Relaxed structures from a DFT study of the Σ5 (430)/(100)[001] asymmetric tilt grain boundary in bcc Nb

They can include metastable forms and reference structures, such as a clean host or a free molecule. Learned potentials proposed many of the starting structures, and made any amorphous part.

One form of the boundary (Nb80), relaxed in r2SCAN:
80
Lattice="3.3034 0 -0.0047 0 16.5171 -0.0015 0.86 0.2341 26.8329" pbc="T T T"
Nb 0.842 1.13 0.163
Nb 2.507 3.396 0.482
Nb 0.837 5.7 0.8
Nb 2.486 8.078 1.129
Nb 0.84 10.478 1.488
Nb 2.478 12.78 1.825
Nb 0.815 15.069 2.187
Nb 2.473 0.834 2.546
Nb 0.839 3.076 2.843
Nb 2.486 5.398 3.107
Nb 0.86 7.74 3.366
Nb 2.543 10.108 3.726
Nb 0.889 12.413 4.169
Nb 2.516 14.723 4.466
Nb 0.785 0.491 4.939
Nb 2.401 2.774 5.212
Nb 0.852 5.043 5.421
Nb 2.531 7.327 5.655
Nb 0.966 9.808 5.911
Nb 0.927 14.254 6.605
Nb 2.628 11.992 6.715
Nb 2.533 16.489 7.31
Nb 0.34 2.573 7.579
Nb 2.691 5.431 7.753
Nb 2.721 8.929 7.874
Nb 1.078 10.928 9.013
Nb 1.097 14.245 9.089
Nb 1.142 7.382 9.405
Nb 1.321 1.015 9.464
Nb 1.354 4.166 9.607
Nb 2.773 12.515 10.63
Nb 2.813 9.218 10.873
Nb 2.83 15.807 10.858
Nb 2.888 5.928 11.148
Nb 3.005 2.599 11.205
Nb 1.175 10.863 12.346
Nb 1.156 14.144 12.308
Nb 1.27 0.939 12.673
Nb 1.229 7.562 12.683
Nb 1.303 4.262 12.869
Nb 2.822 12.487 13.965
Nb 2.896 9.187 14.151
Nb 2.855 15.81 14.161
Nb 2.969 2.605 14.526
Nb 2.951 5.886 14.488
Nb 1.121 14.15 15.629
Nb 1.238 10.821 15.686
Nb 1.295 0.941 15.976
Nb 1.313 7.531 15.961
Nb 1.353 4.234 16.204
Nb 2.771 12.582 17.227
Nb 2.984 9.367 17.429
Nb 2.805 15.734 17.37
Nb 3.028 2.504 17.745
Nb 3.048 5.821 17.821
Nb 1.404 7.82 18.96
Nb 1.435 11.318 19.081
Nb 3.786 14.176 19.255
Nb 1.592 0.26 19.524
Nb 1.498 4.757 20.119
Nb 3.199 2.495 20.229
Nb 3.159 6.941 20.923
Nb 1.595 9.422 21.179
Nb 3.274 11.705 21.413
Nb 1.724 13.975 21.622
Nb 3.34 16.258 21.895
Nb 1.609 2.026 22.369
Nb 3.236 4.336 22.665
Nb 1.582 6.641 23.108
Nb 3.266 9.009 23.468
Nb 1.64 11.351 23.727
Nb 3.287 13.673 23.991
Nb 1.653 15.914 24.289
Nb 3.311 1.68 24.647
Nb 1.647 3.969 25.009
Nb 3.286 6.271 25.346
Nb 1.64 8.671 25.705
Nb 3.288 11.049 26.034
Nb 1.618 13.353 26.352
Nb 3.283 15.619 26.672

One form of the boundary (Nb80), relaxed in r2SCAN:
80
Lattice="3.3034 0 -0.0045 0 16.5171 0.0017 0.849 -3.0578 26.8275" pbc="T T T"
Nb 0.843 9.376 0.161
Nb 2.508 11.626 0.475
Nb 0.841 13.935 0.793
Nb 2.49 16.334 1.121
Nb 0.84 2.238 1.479
Nb 2.474 4.553 1.834
Nb 0.809 6.828 2.212
Nb 2.469 9.084 2.565
Nb 0.841 11.303 2.848
Nb 2.496 13.634 3.092
Nb 0.87 16 3.339
Nb 2.543 1.868 3.698
Nb 0.879 4.192 4.169
Nb 2.505 6.471 4.511
Nb 0.784 8.736 4.977
Nb 2.407 11.015 5.234
Nb 0.857 13.298 5.389
Nb 2.551 15.595 5.608
Nb 0.952 1.565 5.871
Nb 2.603 3.75 6.684
Nb 0.91 5.989 6.681
Nb 2.538 8.199 7.374
Nb 0.371 10.795 7.595
Nb 2.665 13.642 7.677
Nb 2.674 0.704 7.816
Nb 1.035 2.726 8.988
Nb 1.098 6.004 9.209
Nb 1.094 -0.884 9.27
Nb 1.353 9.249 9.531
Nb 1.359 12.408 9.56
Nb 2.745 4.274 10.702
Nb 2.748 0.975 10.79
Nb 2.864 7.561 11.001
Nb 2.867 14.183 11.014
Nb 3.03 10.847 11.21
Nb 1.113 2.632 12.307
Nb 1.177 -0.686 12.534
Nb 1.176 5.915 12.456
Nb 1.316 9.189 12.786
Nb 1.313 12.502 12.78
Nb 2.804 0.96 14.049
Nb 2.8 4.274 14.043
Nb 2.939 14.148 14.295
Nb 2.94 7.547 14.372
Nb 3.003 10.83 14.522
Nb 1.086 2.615 15.619
Nb 1.249 -0.721 15.815
Nb 1.252 5.901 15.828
Nb 1.368 12.487 16.039
Nb 1.371 9.188 16.127
Nb 2.757 1.054 17.269
Nb 2.763 4.213 17.298
Nb 3.018 7.458 17.62
Nb 3.022 14.346 17.559
Nb 3.081 10.736 17.841
Nb 1.442 12.758 19.013
Nb 1.451 -0.18 19.152
Nb 3.745 2.667 19.234
Nb 1.578 5.263 19.455
Nb 3.207 7.473 20.148
Nb 1.513 9.712 20.145
Nb 3.164 11.897 20.958
Nb 1.565 -2.133 21.221
Nb 3.259 0.164 21.44
Nb 1.709 2.447 21.595
Nb 3.332 4.726 21.851
Nb 1.611 6.991 22.318
Nb 3.237 9.27 22.66
Nb 1.573 11.594 23.13
Nb 3.246 -2.538 23.49
Nb 1.62 -0.172 23.737
Nb 3.275 2.159 23.981
Nb 1.647 4.378 24.264
Nb 3.307 6.635 24.617
Nb 1.642 8.909 24.995
Nb 3.276 11.224 25.35
Nb 1.626 -2.872 25.708
Nb 3.275 -0.473 26.036
Nb 1.608 1.836 26.354
Nb 3.273 4.086 26.668

One form of the boundary (Nb85), relaxed in r2SCAN:
85
Lattice="3.3034 0 -0.0018 0 16.5171 -0.002 0.9271 -4.6824 28.4844" pbc="T T T"
Nb 2.457 1.116 0.164
Nb 0.791 3.365 0.481
Nb 2.461 5.676 0.797
Nb 0.817 8.078 1.12
Nb 2.469 10.499 1.474
Nb 0.836 12.813 1.829
Nb 2.498 15.083 2.212
Nb 0.834 0.817 2.568
Nb 2.465 3.04 2.851
Nb 0.813 5.379 3.095
Nb 2.44 7.747 3.338
Nb 0.769 10.13 3.696
Nb 2.432 12.452 4.167
Nb 0.804 14.724 4.516
Nb 2.525 0.466 4.98
Nb 0.909 2.753 5.227
Nb 2.457 5.049 5.382
Nb 0.759 7.353 5.61
Nb 2.365 9.827 5.874
Nb 0.713 12.005 6.681
Nb 2.402 14.234 6.696
Nb 0.779 -0.078 7.381
Nb 2.953 2.523 7.581
Nb 0.666 5.387 7.658
Nb 0.655 8.991 7.833
Nb 2.296 11.018 8.998
Nb 2.246 7.378 9.246
Nb 2.246 14.267 9.231
Nb 1.975 0.977 9.52
Nb 1.985 4.148 9.524
Nb 0.593 9.255 10.79
Nb 0.585 12.539 10.76
Nb 0.471 -0.708 11.032
Nb 0.494 5.941 10.973
Nb 3.616 2.586 11.181
Nb 2.219 10.903 12.362
Nb 2.191 7.608 12.508
Nb 2.151 14.163 12.52
Nb 2.052 4.261 12.719
Nb 2.027 0.923 12.776
Nb 0.546 9.257 14.026
Nb 0.508 12.547 14.108
Nb 3.759 5.916 14.24
Nb 3.707 -0.716 14.377
Nb 3.669 2.575 14.458
Nb 2.188 10.908 15.708
Nb 2.163 7.57 15.765
Nb 2.064 -2.332 15.964
Nb 2.024 4.224 15.977
Nb 1.996 0.929 16.122
Nb 0.599 9.245 17.303
Nb 3.721 5.89 17.511
Nb 3.744 12.539 17.453
Nb 3.63 -0.707 17.724
Nb 3.622 2.576 17.694
Nb 2.23 7.683 18.961
Nb 2.24 10.854 18.965
Nb 1.969 4.454 19.238
Nb 1.969 -2.436 19.254
Nb 1.919 0.813 19.487
Nb 3.56 2.841 20.652
Nb 3.549 6.444 20.826
Nb 1.262 9.308 20.903
Nb 3.436 11.91 21.103
Nb 1.813 -2.402 21.788
Nb 3.502 -0.174 21.804
Nb 1.85 2.005 22.61
Nb 3.456 4.479 22.874
Nb 1.758 6.782 23.102
Nb 3.306 9.078 23.257
Nb 1.69 11.365 23.505
Nb 3.411 -2.893 23.968
Nb 1.783 -0.62 24.317
Nb 3.446 1.701 24.788
Nb 1.775 4.084 25.146
Nb 3.402 6.452 25.39
Nb 1.75 8.792 25.633
Nb 3.381 11.015 25.916
Nb 1.717 -3.252 26.272
Nb 3.379 -0.982 26.655
Nb 1.746 1.332 27.01
Nb 3.398 3.753 27.364
Nb 1.754 6.155 27.687
Nb 3.424 8.467 28.003
Nb 1.758 10.715 28.32

One form of the boundary (Nb79), relaxed in r2SCAN:
79
Lattice="3.3034 0 -0.0027 0 16.5171 0.0041 -0.5065 1.3644 26.4945" pbc="T T T"
Nb 0 8.259 0
Nb 1.645 10.566 0.35
Nb 3.28 12.903 0.714
Nb 1.628 15.207 1.016
Nb 0.007 1.013 1.33
Nb 1.694 3.296 1.598
Nb 0.058 5.599 1.945
Nb 1.695 7.929 2.293
Nb 0.02 10.248 2.649
Nb 1.595 12.564 2.995
Nb 3.209 14.857 3.365
Nb 1.681 0.7 3.595
Nb 0.122 2.976 3.992
Nb 1.785 5.292 4.215
Nb 0.057 7.591 4.665
Nb 1.637 9.851 4.941
Nb -0.004 12.094 5.296
Nb 0.168 0.498 5.799
Nb 1.276 14.458 5.781
Nb 0.213 4.898 6.37
Nb 1.918 2.663 6.607
Nb 1.808 7.131 7.054
Nb 2.837 9.726 7.332
Nb 2.342 12.84 7.713
Nb 2.202 16.106 7.802
Nb 0.443 1.542 8.934
Nb 0.389 4.873 8.857
Nb 0.586 8.192 9.171
Nb 0.707 11.364 9.335
Nb 0.642 14.622 9.415
Nb 2.096 3.161 10.47
Nb 2.111 6.451 10.585
Nb 2.281 9.787 10.869
Nb 2.213 16.402 10.869
Nb 2.287 13.094 11.047
Nb 0.463 4.8 12.096
Nb 0.521 1.527 12.3
Nb 0.54 8.092 12.348
Nb 0.624 11.444 12.615
Nb 0.616 14.744 12.694
Nb 2.159 3.144 13.8
Nb 2.151 6.444 13.879
Nb 2.235 9.796 14.146
Nb 2.254 16.361 14.194
Nb 2.312 13.088 14.397
Nb 0.488 4.794 15.447
Nb 0.562 1.486 15.624
Nb 0.494 8.101 15.625
Nb 0.664 11.437 15.909
Nb 0.679 14.727 16.024
Nb 2.133 3.266 17.079
Nb 2.068 6.524 17.159
Nb 2.189 9.696 17.322
Nb 2.386 13.015 17.636
Nb 2.332 16.346 17.559
Nb 0.573 1.782 18.692
Nb 0.433 5.048 18.78
Nb -0.062 8.162 19.161
Nb 0.967 10.757 19.44
Nb 0.857 15.225 19.887
Nb 2.562 12.99 20.124
Nb 1.498 3.43 20.712
Nb 2.607 17.39 20.695
Nb 2.779 5.794 21.198
Nb 1.137 8.037 21.552
Nb 2.718 10.297 21.829
Nb 0.99 12.596 22.279
Nb 2.652 14.912 22.502
Nb 1.094 17.188 22.899
Nb -0.434 3.031 23.128
Nb 1.18 5.324 23.498
Nb 2.755 7.64 23.845
Nb 1.08 9.959 24.201
Nb 2.717 12.289 24.549
Nb 1.081 14.592 24.896
Nb 2.768 16.875 25.164
Nb 1.147 2.681 25.478
Nb 2.798 4.985 25.777
Nb 1.13 7.322 26.144
